Relaxed structures from a DFT study of SiH3 adsorbed on Si-terminated tetragonal MoSi2(112) precovered with 19.4 Mo per nm²

They can include metastable forms and reference structures, such as a clean host or a free molecule. Learned potentials proposed many of the starting structures, and made any amorphous part.

A slab (H3Mo48Si61), relaxed in rev-vdW-DF2 with the first 48 atoms held:
112
Lattice="12.8556 0 0 -3.222 9.6417 0 0 0 27.5" pbc="T T F"
Si 3.178 3.18 6
Si 9.606 3.18 6
Si -0.039 6.394 6
Si 6.389 6.394 6
Si 3.172 9.608 6
Si 9.6 9.608 6
Si 5.609 2.397 6.673
Si 12.036 2.397 6.673
Si 2.392 5.611 6.673
Si 8.82 5.611 6.673
Si -0.825 8.825 6.673
Si 5.603 8.825 6.673
Mo 1.581 1.583 7.321
Mo 8.009 1.583 7.321
Mo 4.793 4.797 7.321
Mo 11.22 4.797 7.321
Mo 1.576 8.011 7.321
Mo 8.004 8.011 7.321
Si 3.982 0.769 7.968
Si 10.41 0.769 7.968
Si 0.765 3.983 7.968
Si 7.193 3.983 7.968
Si 3.977 7.197 7.968
Si 10.404 7.197 7.968
Si 3.196 3.199 8.641
Si 9.624 3.199 8.641
Si -0.02 6.413 8.641
Si 6.407 6.413 8.641
Si 3.191 9.627 8.641
Si 9.619 9.627 8.641
Mo 5.597 2.385 9.289
Mo 12.024 2.385 9.289
Mo 2.38 5.599 9.289
Mo 8.808 5.599 9.289
Mo -0.836 8.813 9.289
Mo 5.591 8.813 9.289
Si 1.57 1.571 9.937
Si 7.997 1.571 9.937
Si 4.781 4.785 9.937
Si 11.209 4.785 9.937
Si 1.564 7.999 9.937
Si 7.992 7.999 9.937
Si 4 0.787 10.609
Si 10.428 0.787 10.609
Si 0.784 4.001 10.609
Si 7.212 4.001 10.609
Si 3.995 7.215 10.609
Si 10.423 7.215 10.609
Mo 3.189 3.19 11.28
Mo 9.61 3.191 11.268
Mo -0.032 6.403 11.264
Mo 6.399 6.397 11.276
Mo 3.183 9.611 11.261
Mo 9.603 9.621 11.272
Si 5.594 2.369 11.933
Si 12.011 2.383 11.93
Si 2.376 5.586 11.939
Si 8.807 5.599 11.901
Si -0.844 8.823 11.917
Si 5.586 8.799 11.932
Si 1.585 1.597 12.55
Si 11.232 4.804 12.546
Si 1.587 8.021 12.539
Si 8.024 1.567 12.575
Si 4.809 4.794 12.589
Si 8.001 8.019 12.582
Mo 3.995 0.788 13.211
Mo 10.43 0.794 13.237
Mo 0.786 4.001 13.241
Mo 7.221 3.993 13.219
Mo 3.993 7.197 13.22
Mo 10.427 7.245 13.214
Si 12.786 0.003 13.929
Si 3.23 3.194 13.947
Si -0.019 6.438 13.882
Si 6.408 6.383 13.922
Si 3.216 9.599 13.93
Si 9.616 3.21 13.951
Si 8.867 5.684 14.522
Si 5.668 2.376 14.679
Si 11.979 2.475 14.682
Si 2.413 5.594 14.713
Si 5.641 8.773 14.657
Si -0.857 8.909 14.656
Mo 8.092 1.52 15.134
Mo 1.558 1.682 15.113
Mo -1.6 4.922 15.103
Mo 1.561 8.096 15.095
Mo 4.863 4.781 15.2
Mo 8.035 7.984 15.2
Mo 7.552 3.963 15.964
Mo -2.32 7.217 16.038
Mo 10.58 0.733 16.094
Mo 4.011 0.858 16.063
Mo 0.769 4.002 16.116
Mo 3.92 7.303 16.057
Mo 6.391 0.206 16.642
Mo 0.385 6.418 16.555
Mo 6.3 6.567 16.605
Mo -2.778 9.566 16.59
Mo 3.289 3.216 16.707
Mo 10.178 3.169 16.692
Mo 8.752 5.813 17.081
Mo 5.851 2.742 17.293
Mo 2.82 5.484 17.343
Mo -0.308 8.641 17.303
Mo 5.592 9.159 17.316
Mo -0.283 2.134 17.355
Si 8.28 1.955 17.774
H 9.622 2.903 18.447
H 8.677 0.614 18.819
H 7.093 2.594 18.774

A slab (H3Mo48Si61), relaxed in rev-vdW-DF2 with the first 48 atoms held:
112
Lattice="12.8556 0 0 -3.222 9.6417 0 0 0 27.5" pbc="T T F"
Si 3.178 3.18 6
Si 9.606 3.18 6
Si -0.039 6.394 6
Si 6.389 6.394 6
Si 3.172 9.608 6
Si 9.6 9.608 6
Si 5.609 2.397 6.673
Si 12.036 2.397 6.673
Si 2.392 5.611 6.673
Si 8.82 5.611 6.673
Si -0.825 8.825 6.673
Si 5.603 8.825 6.673
Mo 1.581 1.583 7.321
Mo 8.009 1.583 7.321
Mo 4.793 4.797 7.321
Mo 11.22 4.797 7.321
Mo 1.576 8.011 7.321
Mo 8.004 8.011 7.321
Si 3.982 0.769 7.968
Si 10.41 0.769 7.968
Si 0.765 3.983 7.968
Si 7.193 3.983 7.968
Si 3.977 7.197 7.968
Si 10.404 7.197 7.968
Si 3.196 3.199 8.641
Si 9.624 3.199 8.641
Si -0.02 6.413 8.641
Si 6.407 6.413 8.641
Si 3.191 9.627 8.641
Si 9.619 9.627 8.641
Mo 5.597 2.385 9.289
Mo 12.024 2.385 9.289
Mo 2.38 5.599 9.289
Mo 8.808 5.599 9.289
Mo -0.836 8.813 9.289
Mo 5.591 8.813 9.289
Si 1.57 1.571 9.937
Si 7.997 1.571 9.937
Si 4.781 4.785 9.937
Si 11.209 4.785 9.937
Si 1.564 7.999 9.937
Si 7.992 7.999 9.937
Si 4 0.787 10.609
Si 10.428 0.787 10.609
Si 0.784 4.001 10.609
Si 7.212 4.001 10.609
Si 3.995 7.215 10.609
Si 10.423 7.215 10.609
Mo 3.193 3.192 11.269
Mo 9.616 3.183 11.273
Mo -0.03 6.411 11.277
Mo 6.395 6.396 11.261
Mo 3.179 9.612 11.252
Mo 9.608 9.618 11.282
Si 5.595 2.36 11.937
Si 12.026 2.387 11.904
Si 2.384 5.604 11.915
Si 8.793 5.57 11.931
Si -0.852 8.815 11.938
Si 5.587 8.804 11.915
Si 4.82 4.788 12.543
Si 1.576 8.029 12.544
Si 1.574 1.603 12.586
Si 8.024 1.579 12.556
Si 11.231 4.814 12.562
Si 7.996 8.003 12.577
Mo 10.445 0.767 13.194
Mo 0.8 4.035 13.22
Mo 7.21 3.969 13.24
Mo 3.999 7.22 13.219
Mo 10.403 7.21 13.212
Mo 3.985 0.799 13.263
Si 3.235 3.16 13.87
Si 6.404 6.397 13.895
Si -0.044 6.452 13.945
Si 3.216 9.615 13.907
Si 9.631 3.171 14.011
Si 9.623 9.592 13.994
Si -0.742 2.578 14.48
Si 2.485 5.686 14.526
Si 8.766 5.52 14.602
Si 5.534 8.741 14.663
Si -0.783 8.88 14.676
Si 5.587 2.286 14.755
Mo 8.087 1.546 15.121
Mo 4.88 4.799 15.103
Mo 11.169 4.839 15.134
Mo 1.625 8.126 15.087
Mo 1.633 1.633 15.179
Mo 7.969 7.944 15.207
Mo 10.789 0.832 15.815
Mo -2.422 7.267 15.913
Mo 7.169 3.82 16.17
Mo 3.919 7.151 16.241
Mo 3.907 0.828 16.264
Mo 2.739 3.786 16.291
Mo 0.724 5.805 16.395
Mo 6.359 6.547 16.633
Mo 6.52 0.3 16.657
Mo 0.312 0.041 16.754
Mo -0.486 3.091 16.927
Mo 9.864 3.058 16.883
Mo 8.916 5.472 17.101
Mo 4.961 2.905 17.224
Mo 5.768 9.207 17.161
Mo -0.515 8.302 17.266
Mo 1.85 7.804 17.625
Mo -1.278 5.409 17.735
Si 11.183 0.889 18.305
H 12.796 0.101 18.542
H 6.758 9.315 18.742
H 11.245 1.256 19.756

A slab (Mo48Si60), relaxed in rev-vdW-DF2 with the first 48 atoms held:
108
Lattice="12.8556 0 0 -3.222 9.6417 0 0 0 27.5" pbc="T T F"
Si 3.178 3.18 6
Si 9.606 3.18 6
Si -0.039 6.394 6
Si 6.389 6.394 6
Si 3.172 9.608 6
Si 9.6 9.608 6
Si 5.609 2.397 6.673
Si 12.036 2.397 6.673
Si 2.392 5.611 6.673
Si 8.82 5.611 6.673
Si -0.825 8.825 6.673
Si 5.603 8.825 6.673
Mo 1.581 1.583 7.321
Mo 8.009 1.583 7.321
Mo 4.793 4.797 7.321
Mo 11.22 4.797 7.321
Mo 1.576 8.011 7.321
Mo 8.004 8.011 7.321
Si 3.982 0.769 7.968
Si 10.41 0.769 7.968
Si 0.765 3.983 7.968
Si 7.193 3.983 7.968
Si 3.977 7.197 7.968
Si 10.404 7.197 7.968
Si 3.196 3.199 8.641
Si 9.624 3.199 8.641
Si -0.02 6.413 8.641
Si 6.407 6.413 8.641
Si 3.191 9.627 8.641
Si 9.619 9.627 8.641
Mo 5.597 2.385 9.289
Mo 12.024 2.385 9.289
Mo 2.38 5.599 9.289
Mo 8.808 5.599 9.289
Mo -0.836 8.813 9.289
Mo 5.591 8.813 9.289
Si 1.57 1.571 9.937
Si 7.997 1.571 9.937
Si 4.781 4.785 9.937
Si 11.209 4.785 9.937
Si 1.564 7.999 9.937
Si 7.992 7.999 9.937
Si 4 0.787 10.609
Si 10.428 0.787 10.609
Si 0.784 4.001 10.609
Si 7.212 4.001 10.609
Si 3.995 7.215 10.609
Si 10.423 7.215 10.609
Mo 3.192 3.192 11.296
Mo 9.607 3.188 11.258
Mo -0.032 6.411 11.274
Mo 6.401 6.389 11.279
Mo 3.179 9.611 11.276
Mo 9.605 9.616 11.271
Si 5.588 2.372 11.94
Si 12.019 2.393 11.903
Si 2.383 5.601 11.93
Si 8.8 5.586 11.912
Si -0.846 8.818 11.935
Si 5.596 8.8 11.888
Si 11.228 4.814 12.52
Si 1.582 1.599 12.561
Si 8.019 1.562 12.566
Si 4.813 4.809 12.59
Si 1.574 8.034 12.594
Si 8.02 7.994 12.576
Mo 3.992 0.805 13.246
Mo 10.444 0.784 13.165
Mo 0.774 4.029 13.226
Mo 7.214 3.969 13.237
Mo 4.011 7.218 13.211
Mo 10.422 7.232 13.228
Si 9.6 3.182 13.933
Si -0.006 6.43 13.931
Si 3.198 3.22 14.002
Si 6.423 6.351 13.953
Si 3.18 9.615 13.951
Si 9.562 9.603 13.954
Si 11.997 2.503 14.541
Si 5.8 8.791 14.476
Si 2.42 5.644 14.623
Si 8.816 5.566 14.555
Si 5.682 2.39 14.7
Si -0.886 8.896 14.685
Mo 1.493 1.706 15.114
Mo -1.633 4.905 15.073
Mo 8.204 1.461 15.16
Mo 4.845 4.845 15.234
Mo 8.054 7.862 15.24
Mo 1.495 8.081 15.226
Mo 3.955 7.79 15.938
Mo 10.834 0.727 15.968
Mo 3.986 0.912 16.092
Mo 7.51 3.77 16.088
Mo -2.38 7.182 16.075
Mo 0.651 4.05 16.166
Mo 10.475 3.057 16.634
Mo -2.685 9.578 16.649
Mo 6.349 0.748 16.719
Mo 0.122 6.442 16.731
Mo 3.039 3.286 16.827
Mo 6.303 6.337 16.762
Mo 5.866 8.854 17.026
Mo 8.67 5.618 17.098
Mo 2.8 5.743 17.066
Mo 5.381 3.111 17.334
Mo -0.338 8.677 17.379
Mo -0.13 2.223 17.532
